Relaxed structures: MgRuGa2

Films of MgRuGa2 with (010) faces were cut to different thicknesses. Each has the bulk's composition, and bare surfaces. Indices refer to the conventional cell of the ordered crystal (P21/c). The in-plane lattice was held at the bulk's, and all atoms relaxed.

MgRuGa2 (P21/c), relaxed in PBEsol (Quantum ESPRESSO):
{"group": "P2_1/c", "cell": {"a": 5.246, "b": 7.371, "c": 8.258, "beta": 125.67}, "sites": [["Ga", "4e", 0.2117, 0.7246, 0.0814], ["Ga", "4e", 0.3847, 0.1395, 0.0275], ["Mg", "4e", 0.1863, 0.0466, 0.3005], ["Ru", "4e", 0.2983, 0.1013, 0.6931]]}

The (010) surface of MgRuGa2 (P21/c), 3.7 Å film, relaxed in r2SCAN (VASP):
8
Lattice="5.267 0.0164 0 -0.413 6.7322 0 0 0 16.3134" pbc="T T F"
Ga 1.593 2.903 6.628
Mg 4.298 4.086 7.021
Ga 1.245 0.348 7.867
Ru 1.743 4.825 8.052
Ru 3.111 1.924 8.262
Ga 3.609 6.4 8.446
Mg 0.556 2.663 9.293
Ga 3.261 3.846 9.685

The (010) surface of MgRuGa2 (P21/c), 3.7 Å film, relaxed in PBEsol (Quantum ESPRESSO):
8
Lattice="5.2456 0.0009 0 -0.4311 6.7084 0 0 0 16.3134" pbc="T T F"
Ga 1.547 2.859 6.623
Mg 4.281 4.12 7.027
Ga 1.272 0.318 7.78
Ru 1.706 4.771 8.06
Ru 3.109 1.938 8.253
Ga 3.543 6.392 8.533
Mg 0.534 2.589 9.286
Ga 3.267 3.85 9.69

The (010) surface of MgRuGa2 (P21/c), 7.4 Å film, relaxed in r2SCAN (VASP):
16
Lattice="5.267 0.0164 0 -0.413 6.7322 0 0 0 20.0004" pbc="T T F"
Ga 3.02 2.854 6.358
Ga 3.004 0.142 7.023
Ru 1.947 4.61 7.59
Mg 0.49 2.083 7.87
Mg 4.51 4.845 8.355
Ru 3.151 2.072 8.704
Ga 1.489 6.495 9.281
Ga 1.804 3.893 9.903
Ga 4.644 0.535 10.097
Ga 4.329 3.138 10.72
Ru 0.311 5.43 11.296
Mg 2.083 1.47 11.645
Mg 2.917 5.458 12.13
Ru 4.787 1.252 12.411
Ga 0.164 3.5 12.977
Ga 0.18 6.211 13.642

The (010) surface of MgRuGa2 (P21/c), 7.4 Å film, relaxed in PBEsol (Quantum ESPRESSO):
16
Lattice="5.2456 0.0009 0 -0.4311 6.7084 0 0 0 20.0004" pbc="T T F"
Ga 3.01 2.858 6.365
Ga 3.022 0.127 7.037
Ru 1.923 4.578 7.624
Mg 0.472 2.068 7.852
Mg 4.482 4.817 8.353
Ru 3.115 2.064 8.716
Ga 1.469 6.471 9.291
Ga 1.764 3.855 9.932
Ga 4.603 0.501 10.068
Ga 4.308 3.117 10.709
Ru 0.277 5.417 11.284
Mg 2.075 1.463 11.647
Mg 2.88 5.422 12.149
Ru 4.761 1.224 12.376
Ga 0.183 3.481 12.964
Ga 0.172 6.211 13.635

The (010) surface of MgRuGa2 (P21/c), 11.1 Å film, relaxed in r2SCAN (VASP):
24
Lattice="5.267 0.0164 0 -0.413 6.7322 0 0 0 23.6873" pbc="T T F"
Ga 2.968 2.77 6.405
Ga 3.126 0.157 6.993
Ru 1.902 4.631 7.491
Mg 0.464 2.118 7.898
Mg 4.436 4.819 8.363
Ru 3.11 2.065 8.812
Ga 1.463 6.511 9.185
Ga 1.793 3.96 9.839
Ga 4.535 0.548 10.183
Ga 4.317 3.212 10.795
Ru 0.22 5.433 11.129
Mg 1.964 1.356 11.458
Mg 2.89 5.392 12.229
Ru 4.634 1.315 12.558
Ga 0.537 3.536 12.893
Ga 0.319 6.2 13.504
Ga 3.061 2.789 13.849
Ga 3.391 0.238 14.503
Ru 1.744 4.684 14.876
Mg 0.418 1.93 15.324
Mg 4.39 4.631 15.789
Ru 2.952 2.118 16.196
Ga 1.728 6.592 16.695
Ga 1.886 3.979 17.282

The (010) surface of MgRuGa2 (P21/c), 11.1 Å film, relaxed in PBEsol (Quantum ESPRESSO):
24
Lattice="5.2456 0.0009 0 -0.4311 6.7084 0 0 0 23.6873" pbc="T T F"
Ga 2.95 2.782 6.406
Ga 3.103 0.133 7.008
Ru 1.859 4.592 7.542
Mg 0.436 2.088 7.888
Mg 4.395 4.795 8.381
Ru 3.068 2.051 8.809
Ga 1.437 6.474 9.209
Ga 1.752 3.913 9.881
Ga 4.505 0.526 10.164
Ga 4.274 3.178 10.799
Ru 0.191 5.42 11.146
Mg 1.951 1.349 11.465
Mg 2.863 5.361 12.222
Ru 4.623 1.289 12.541
Ga 0.54 3.531 12.888
Ga 0.309 6.184 13.523
Ga 3.063 2.796 13.806
Ga 3.378 0.236 14.479
Ru 1.746 4.659 14.879
Mg 0.419 1.914 15.306
Mg 4.379 4.621 15.799
Ru 2.955 2.118 16.146
Ga 1.712 6.576 16.679
Ga 1.864 3.928 17.281
